Relaxed point defects in Ca6N3HI2 (P-3m1)

Each is one defect in a periodic cell, named by the atoms that it adds and removes. Nearby atoms may have rearranged, and its site needn't be the most stable one. Unless it was free, the lattice is the bulk crystal's, which may come from another functional.

Ca in place of one H atom (Ca43H6I14N21, charge +1), loosely relaxed in r2SCAN:
84
Lattice="-7.4736 -6.4723 0 1.8684 -9.7084 0 -3.7368 0 20.3022" pbc="T T T"
N -3.733 -12.943 0.009
N -5.603 -9.713 0.01
N -1.869 -9.709 0.007
N -7.472 -6.474 0.006
N -3.734 -6.471 0.009
N 0.001 -6.474 0.004
N -1.864 -3.237 0.005
Ca -5.603 -14.021 1.181
Ca -3.733 -10.788 1.195
Ca 0.001 -10.79 1.181
Ca -5.601 -7.553 1.18
Ca -1.872 -7.547 1.185
Ca -3.721 -4.309 1.184
Ca 0.002 -4.328 1.184
I -7.456 -8.664 3.618
I -0.028 -8.622 3.616
I -5.569 -5.373 3.614
I -5.599 -11.879 3.666
I -1.853 -11.868 3.668
I -3.76 -8.625 3.67
I -1.872 -5.392 3.678
Ca -7.469 -6.472 5.791
Ca -3.691 -12.925 6.065
Ca -5.6 -9.763 6.062
Ca -1.906 -9.689 6.06
Ca -3.771 -6.461 6.061
Ca 0.016 -6.515 6.056
Ca -1.83 -3.209 6.061
N -3.643 -4.231 7.25
N -5.555 -14.113 7.332
N -7.438 -10.91 7.251
N -3.734 -10.792 7.275
N -5.698 -7.555 7.333
N -1.99 -7.525 7.266
N -1.824 -0.985 7.328
Ca -7.467 -6.484 8.416
Ca -5.527 -11.993 8.536
Ca -3.854 -8.634 8.528
Ca -1.86 -5.393 8.5
Ca -3.656 -2.042 8.533
Ca -0.454 -8.418 8.649
Ca -7.404 -9.157 8.665
Ca -5.17 -5.103 8.66
H -7.662 -12.903 10.077
H -5.636 -9.999 10.062
H -2.073 -9.544 10.064
H -3.586 -6.28 10.085
H -1.786 -3.432 10.079
H -5.347 -3.14 10.058
Ca -3.741 -10.784 11.809
Ca -5.622 -14.073 11.881
Ca -7.485 -10.809 11.863
Ca -9.293 -7.532 11.879
Ca -5.653 -7.509 11.885
Ca -1.888 -7.527 11.858
Ca -3.716 -4.31 11.86
N -5.604 -11.867 13.012
N -3.741 -8.625 13.005
N -3.735 -2.151 13.009
N -7.48 -15.098 13.077
N -7.473 -8.634 13.079
N -5.602 -5.386 13.077
N -1.869 -5.393 13.063
Ca -5.598 -9.711 14.236
Ca -1.876 -9.707 14.235
Ca -5.603 -3.224 14.235
Ca -7.475 -12.945 14.262
Ca -9.342 -9.703 14.262
Ca -7.475 -6.47 14.304
Ca -3.738 -6.47 14.263
I -7.466 -10.787 16.671
I -3.738 -10.786 16.665
I -9.351 -7.552 16.683
I -5.598 -7.558 16.681
I -1.869 -7.552 16.679
I -7.469 -4.306 16.682
I -3.741 -4.314 16.673
Ca -9.339 -11.865 19.089
Ca -5.609 -11.864 19.092
Ca -7.475 -8.632 19.092
Ca -3.736 -8.632 19.092
Ca -9.338 -5.393 19.094
Ca -5.605 -5.395 19.088
Ca -3.736 -2.162 19.092

Ca in place of one H atom (Ca43H6I14N21, charge +3), loosely relaxed in r2SCAN:
84
Lattice="-7.4736 -6.4723 0 1.8684 -9.7084 0 -3.7368 0 20.3022" pbc="T T T"
N -3.734 -12.948 -0.001
N -5.602 -9.707 0
N -1.864 -9.709 -0.001
N -7.47 -6.473 0.001
N -3.734 -6.472 -0.002
N 0.003 -6.475 -0.002
N -1.864 -3.237 -0.001
Ca -5.602 -14.027 1.173
Ca -3.731 -10.787 1.173
Ca 0.006 -10.79 1.171
Ca -1.863 -7.553 1.174
Ca -5.602 -7.549 1.172
Ca -3.732 -4.315 1.173
Ca 0.005 -4.315 1.172
I -5.608 -11.883 3.683
I -1.841 -11.868 3.68
I 0.002 -8.652 3.72
I -7.451 -8.626 3.721
I -3.763 -8.617 3.685
I -5.612 -5.388 3.719
I -1.867 -5.385 3.653
Ca -3.653 -12.888 6.032
Ca -5.589 -9.817 6.029
Ca -1.96 -9.672 6.03
Ca -0.025 -6.496 6.004
Ca -3.731 -6.432 6.001
Ca -1.831 -3.25 6.009
Ca -7.47 -6.472 6.067
N -7.435 -10.932 7.217
N -2.009 -7.511 7.22
N -3.624 -4.219 7.211
N -3.734 -10.79 7.268
N -5.573 -14.204 7.632
N -5.776 -7.477 7.646
N -1.729 -0.962 7.632
Ca -3.859 -8.627 8.549
Ca -1.863 -5.392 8.484
Ca -5.536 -11.981 8.552
Ca -7.439 -9.163 8.575
Ca -0.473 -8.382 8.575
Ca -5.147 -5.119 8.571
Ca -3.666 -2.051 8.552
Ca -7.481 -6.47 8.866
H -7.619 -12.913 10.08
H -5.631 -9.9 10.079
H -2.012 -9.587 10.083
H -3.625 -6.359 10.083
H -1.813 -3.382 10.079
H -5.423 -3.183 10.077
Ca -7.494 -10.803 11.827
Ca -3.737 -10.785 11.82
Ca -1.872 -7.521 11.823
Ca -3.715 -4.324 11.825
Ca -5.607 -13.909 11.861
Ca -5.504 -7.603 11.858
Ca -1.965 -1.139 11.858
N -7.462 -15.108 12.895
N -7.472 -8.618 12.899
N -5.612 -5.4 12.902
N -5.602 -11.854 13.005
N -3.726 -8.634 13.004
N -1.867 -5.393 13.038
N -3.746 -2.161 13.003
Ca -1.883 -9.7 14.25
Ca -7.47 -6.472 14.155
Ca -5.587 -3.223 14.25
Ca -7.487 -12.933 14.261
Ca -9.342 -9.724 14.26
Ca -5.597 -9.726 14.25
Ca -3.717 -6.464 14.263
I -7.466 -10.78 16.636
I -3.742 -10.792 16.637
I -9.323 -7.55 16.601
I -5.612 -7.55 16.602
I -1.868 -7.548 16.638
I -7.475 -4.32 16.602
I -3.734 -4.313 16.636
Ca -9.341 -11.867 19.087
Ca -5.603 -11.871 19.083
Ca -7.473 -8.626 19.082
Ca -3.737 -8.631 19.081
Ca -9.337 -5.395 19.08
Ca -5.605 -5.395 19.081
Ca -3.732 -2.156 19.081

Ca in place of one H atom (Ca43H6I14N21, charge -1, atomic moments summing to 0.5 μB), relaxed in r2SCAN:
84
Lattice="-7.4736 -6.4723 0 1.8684 -9.7084 0 -3.7368 0 20.3022" pbc="T T T"
N -3.728 -12.947 0.003
N -5.599 -9.717 0.002
N -1.863 -9.713 0.003
N -7.467 -6.477 -0.001
N -3.728 -6.476 -0.001
N 0.006 -6.477 -0.001
N -1.862 -3.241 -0.001
Ca -5.598 -14.025 1.188
Ca -3.73 -10.792 1.202
Ca 0.007 -10.795 1.189
Ca -5.595 -7.557 1.187
Ca -1.867 -7.551 1.194
Ca -3.718 -4.315 1.193
Ca 0.006 -4.331 1.192
I -5.602 -11.882 3.624
I -1.852 -11.862 3.624
I -7.457 -8.662 3.577
I -3.741 -8.633 3.63
I -0.012 -8.638 3.581
I -5.58 -5.386 3.578
I -1.864 -5.405 3.639
Ca -7.459 -6.488 5.846
Ca -3.682 -12.919 6.069
Ca -5.603 -9.768 6.077
Ca -1.902 -9.679 6.086
Ca 0.023 -6.556 6.092
Ca -3.794 -6.456 6.075
Ca -1.814 -3.208 6.063
N -5.511 -14.1 7.217
N -7.426 -10.921 7.228
N -5.722 -7.554 7.221
N -1.998 -7.526 7.229
N -3.638 -4.229 7.218
N -1.815 -1.013 7.215
N -3.729 -10.787 7.263
Ca -5.531 -12.043 8.523
Ca -3.952 -8.578 8.538
Ca -7.52 -6.444 8.51
Ca -1.87 -5.394 8.481
Ca -3.604 -2.031 8.508
Ca -7.414 -9.149 8.679
Ca -5.193 -5.065 8.68
Ca -0.568 -8.416 8.765
H -7.901 -12.93 10.119
H -5.667 -10.172 10.07
H -2.326 -9.26 10.113
H -3.563 -6.172 10.103
H -1.65 -3.602 10.103
H -5.101 -3.08 10.079
Ca -7.47 -10.826 11.823
Ca -3.722 -10.782 11.771
Ca -1.909 -7.52 11.836
Ca -3.697 -4.289 11.823
Ca -5.622 -14.091 11.866
Ca -9.268 -7.534 11.87
Ca -5.656 -7.497 11.86
N -5.596 -11.876 13.04
N -3.747 -8.622 13.048
N -7.481 -15.097 13.13
N -7.461 -8.644 13.126
N -5.588 -5.381 13.119
N -1.865 -5.388 13.095
N -3.722 -2.147 13.054
Ca -7.474 -12.943 14.247
Ca -5.588 -9.721 14.217
Ca -1.879 -9.702 14.223
Ca -5.59 -3.218 14.216
Ca -9.331 -9.712 14.25
Ca -7.465 -6.471 14.294
Ca -3.732 -6.46 14.251
I -7.467 -10.792 16.702
I -3.729 -10.787 16.695
I -9.344 -7.551 16.707
I -5.595 -7.56 16.707
I -1.863 -7.557 16.702
I -7.466 -4.313 16.703
I -3.731 -4.304 16.706
Ca -9.333 -11.87 19.09
Ca -5.604 -11.868 19.092
Ca -7.469 -8.638 19.093
Ca -3.731 -8.634 19.093
Ca -9.334 -5.395 19.093
Ca -5.599 -5.398 19.088
Ca -3.733 -2.165 19.094

Ca in place of one H atom (Ca43H6I14N21, charge +2, atomic moments summing to 0.3 μB), loosely relaxed in r2SCAN:
84
Lattice="-7.4736 -6.4723 0 1.8684 -9.7084 0 -3.7368 0 20.3022" pbc="T T T"
N -3.731 -12.944 0.006
N -5.602 -9.711 0.005
N -1.865 -9.709 0.007
N -7.47 -6.473 0.003
N -3.733 -6.471 0.003
N 0.002 -6.475 0.003
N -1.864 -3.238 0.002
Ca -5.601 -14.023 1.174
Ca -3.733 -10.787 1.184
Ca 0.005 -10.79 1.175
Ca -5.6 -7.552 1.175
Ca -1.869 -7.548 1.179
Ca -3.723 -4.312 1.179
Ca 0.004 -4.324 1.178
I -5.603 -11.877 3.683
I -1.854 -11.854 3.679
I -7.458 -8.654 3.654
I -3.744 -8.636 3.683
I -0.024 -8.626 3.656
I -5.599 -5.369 3.653
I -1.85 -5.4 3.679
Ca -7.467 -6.472 5.865
Ca -5.591 -9.771 6.05
Ca -3.757 -6.456 6.036
Ca 0.007 -6.505 6.04
Ca -1.838 -3.222 6.039
Ca -3.687 -12.911 6.051
Ca -1.918 -9.692 6.052
N -7.437 -10.916 7.246
N -3.637 -4.227 7.243
N -3.734 -10.791 7.279
N -1.999 -7.52 7.255
N -5.557 -14.139 7.436
N -5.724 -7.528 7.44
N -1.795 -0.977 7.436
Ca -5.529 -11.977 8.539
Ca -3.852 -8.635 8.535
Ca -7.474 -6.475 8.546
Ca -1.863 -5.393 8.494
Ca -3.671 -2.049 8.538
Ca -7.422 -9.162 8.619
Ca -0.469 -8.399 8.613
Ca -5.159 -5.107 8.614
H -7.629 -12.929 10.077
H -5.638 -9.915 10.068
H -2.016 -9.574 10.071
H -3.636 -6.332 10.079
H -1.789 -3.386 10.075
H -5.406 -3.179 10.065
Ca -3.738 -10.785 11.816
Ca -5.615 -14.011 11.881
Ca -7.488 -10.81 11.859
Ca -9.35 -7.561 11.88
Ca -5.593 -7.549 11.883
Ca -1.887 -7.526 11.855
Ca -3.713 -4.312 11.856
N -7.48 -15.099 13.013
N -5.599 -11.868 13.003
N -7.473 -8.634 13.014
N -3.741 -8.632 13.003
N -5.6 -5.39 13.013
N -3.737 -2.15 13.002
N -1.868 -5.393 13.052
Ca -5.601 -9.719 14.249
Ca -5.595 -3.227 14.248
Ca -7.478 -12.943 14.268
Ca -9.341 -9.71 14.268
Ca -1.878 -9.702 14.25
Ca -7.472 -6.47 14.257
Ca -3.732 -6.467 14.27
I -3.737 -10.792 16.65
I -5.605 -7.553 16.648
I -7.475 -10.791 16.655
I -9.339 -7.554 16.653
I -1.867 -7.545 16.662
I -7.475 -4.313 16.652
I -3.733 -4.309 16.659
Ca -9.339 -11.867 19.09
Ca -5.606 -11.865 19.088
Ca -7.472 -8.632 19.089
Ca -3.737 -8.631 19.088
Ca -9.337 -5.393 19.088
Ca -5.603 -5.395 19.084
Ca -3.735 -2.16 19.088
